Relaxed structures: Pm-3m ScPt(110) on P212121 BaSiO3(001)

5 cells of ScPt(110) on 3 of BaSiO3(001), with [1-10] along [100]; the film is strained by +1.9% and −1.6% in the plane and −0.3% along its normal. The learned potential PET-MAD placed the film on the substrate, for up to three pairs of terminations. DFT then relaxed up to 6 Å on each side of the interface, with the rest of the substrate held and the rest of the film rigid, and the same atoms of each slab alone.

The interface (18 Ba, 54 O, 25 Pt, 25 Sc and 18 Si atoms), relaxed in r2SCAN+rVV10:
140
Lattice="4.5694 0 0 0 16.7295 0 0 0 43.2" pbc="T T F"
O 3.473 2.272 7.581
O 3.473 7.848 7.581
O 3.473 13.425 7.581
Ba 1.258 3.793 7.871
Ba 1.258 9.37 7.871
Ba 1.258 14.946 7.871
O 3.467 5.154 8.368
O 3.467 10.731 8.368
O 3.467 16.308 8.368
Si 3.771 1.128 8.637
Si 3.771 6.704 8.637
Si 3.771 12.281 8.637
O 0.84 1.173 9.018
O 0.84 6.749 9.018
O 0.84 12.326 9.018
O 3.126 1.515 10.147
O 3.126 7.092 10.147
O 3.126 12.668 10.147
Si 1.502 1.656 10.466
Si 1.502 7.233 10.466
Si 1.502 12.809 10.466
O 1.205 3.227 10.655
O 1.205 8.803 10.655
O 1.205 14.38 10.655
Ba 3.545 4.535 11.321
Ba 3.545 10.111 11.321
Ba 3.545 15.688 11.321
O 1.159 0.664 11.67
O 1.159 6.241 11.67
O 1.159 11.817 11.67
O 3.412 3.43 13.705
O 3.412 9.006 13.705
O 3.412 14.583 13.705
Ba 1.054 1.756 14.028
Ba 1.054 7.333 14.028
Ba 1.054 12.909 14.028
O 3.398 0.447 14.615
O 3.398 6.024 14.615
O 3.398 11.601 14.615
Si 3.098 4.471 14.879
Si 3.098 10.048 14.879
Si 3.098 15.624 14.879
O 1.476 4.358 15.247
O 1.476 9.934 15.247
O 1.476 15.511 15.247
O 3.761 4.007 16.337
O 3.761 9.584 16.337
O 3.761 15.16 16.337
Si 0.814 3.893 16.705
Si 0.814 9.47 16.705
Si 0.814 15.046 16.705
O 1.114 2.341 16.969
O 1.114 7.917 16.969
O 1.114 13.494 16.969
Ba 3.339 1.032 17.556
Ba 3.339 6.609 17.556
Ba 3.339 12.185 17.556
O 1.127 4.935 17.879
O 1.127 10.512 17.879
O 1.127 16.088 17.879
O 3.637 13.302 19.949
O 3.416 7.554 20.022
O 3.467 2.17 20.085
Ba 1.204 9.256 20.109
O 3.383 10.634 20.211
Ba 1.307 14.899 20.157
Ba 1.267 3.773 20.258
O 3.543 16.282 20.755
Si 3.793 12.015 20.89
O 3.533 5.077 21.082
Si 3.761 1.064 21.224
Si 3.736 6.659 21.316
O 0.79 11.754 21.398
O 0.762 1.298 21.726
O 0.735 6.981 21.766
O 3.087 12.277 22.372
O 1.184 14.06 22.633
O 3.039 1.346 22.699
O 3.019 7.165 22.724
Si 1.479 12.504 22.715
Si 1.475 1.215 23.246
Si 1.461 7.086 23.277
Ba 3.534 15.14 23.533
Ba 3.505 4.072 23.728
Ba 3.531 9.928 23.734
O 1.18 8.499 24.011
O 1.221 16.567 24.022
O 1.175 2.557 24.085
O 1.198 5.723 24.091
O 1.159 11.717 24.067
Sc 1.181 12.31 26.103
Sc 1.178 2.367 26.239
Sc 1.185 5.692 26.243
Sc 1.203 15.858 26.212
Sc 1.194 8.891 26.27
Pt 3.475 14.077 26.514
Pt 3.475 0.718 26.643
Pt 3.474 10.598 26.646
Pt 3.471 4.03 26.692
Pt 3.472 7.321 26.655
Sc 3.469 12.393 28.624
Pt 1.187 14.044 28.644
Sc 3.473 15.705 28.645
Pt 1.185 0.643 28.694
Sc 3.467 2.315 28.714
Pt 1.186 4 28.722
Sc 3.468 5.689 28.722
Pt 1.181 7.347 28.709
Sc 3.47 9.011 28.71
Pt 1.187 10.718 28.689
Pt 3.464 0.658 30.956
Sc 1.18 2.331 30.956
Pt 3.464 4.004 30.956
Sc 1.18 5.677 30.956
Pt 3.464 7.35 30.956
Sc 1.18 9.023 30.956
Pt 3.464 10.696 30.956
Sc 1.18 12.369 30.956
Pt 3.464 14.041 30.956
Sc 1.18 15.714 30.956
Sc 3.461 2.332 33.236
Sc 3.461 5.678 33.236
Sc 3.461 9.024 33.236
Sc 3.461 12.37 33.236
Sc 3.461 15.716 33.236
Pt 1.171 0.657 33.261
Pt 1.171 4.003 33.261
Pt 1.171 7.349 33.261
Pt 1.171 10.694 33.261
Pt 1.171 14.04 33.261
Pt 3.453 0.659 35.306
Pt 3.453 4.005 35.306
Pt 3.453 7.351 35.306
Pt 3.453 10.697 35.306
Pt 3.453 14.042 35.306
Sc 1.173 2.334 35.584
Sc 1.173 5.68 35.584
Sc 1.173 9.026 35.584
Sc 1.173 12.372 35.584
Sc 1.173 15.718 35.584

The strained slab of Pm-3m ScPt(110) alone (25 Pt and 25 Sc atoms), relaxed in r2SCAN+rVV10:
50
Lattice="4.5694 0 0 0 16.7295 0 0 0 22.4" pbc="T T F"
Sc 1.188 2.329 6.57
Sc 1.188 5.675 6.57
Sc 1.188 9.021 6.57
Sc 1.188 12.367 6.57
Sc 1.188 15.713 6.57
Pt 3.472 0.656 6.838
Pt 3.471 4.001 6.838
Pt 3.471 7.348 6.838
Pt 3.471 10.693 6.838
Pt 3.471 14.039 6.838
Pt 1.187 0.655 8.909
Sc 3.472 2.329 8.918
Pt 1.187 4.002 8.908
Sc 3.472 5.674 8.917
Pt 1.186 7.347 8.908
Sc 3.472 9.02 8.917
Pt 1.187 10.693 8.909
Sc 3.472 12.366 8.917
Pt 1.187 14.04 8.908
Sc 3.472 15.712 8.917
Pt 3.471 0.656 11.202
Sc 1.186 2.329 11.202
Pt 3.471 4.002 11.202
Sc 1.186 5.675 11.202
Pt 3.471 7.348 11.202
Sc 1.186 9.021 11.202
Pt 3.471 10.693 11.202
Sc 1.186 12.366 11.202
Pt 3.471 14.039 11.202
Sc 1.186 15.712 11.202
Pt 1.177 0.655 13.507
Sc 3.468 2.33 13.482
Pt 1.177 4 13.507
Sc 3.468 5.676 13.482
Pt 1.177 7.346 13.507
Sc 3.468 9.022 13.482
Pt 1.177 10.692 13.507
Sc 3.468 12.368 13.482
Pt 1.177 14.038 13.507
Sc 3.468 15.714 13.482
Pt 3.459 0.657 15.552
Pt 3.459 4.003 15.552
Pt 3.459 7.348 15.552
Pt 3.459 10.694 15.552
Pt 3.459 14.04 15.552
Sc 1.179 2.332 15.83
Sc 1.179 5.678 15.83
Sc 1.179 9.024 15.83
Sc 1.179 12.37 15.83
Sc 1.179 15.716 15.83
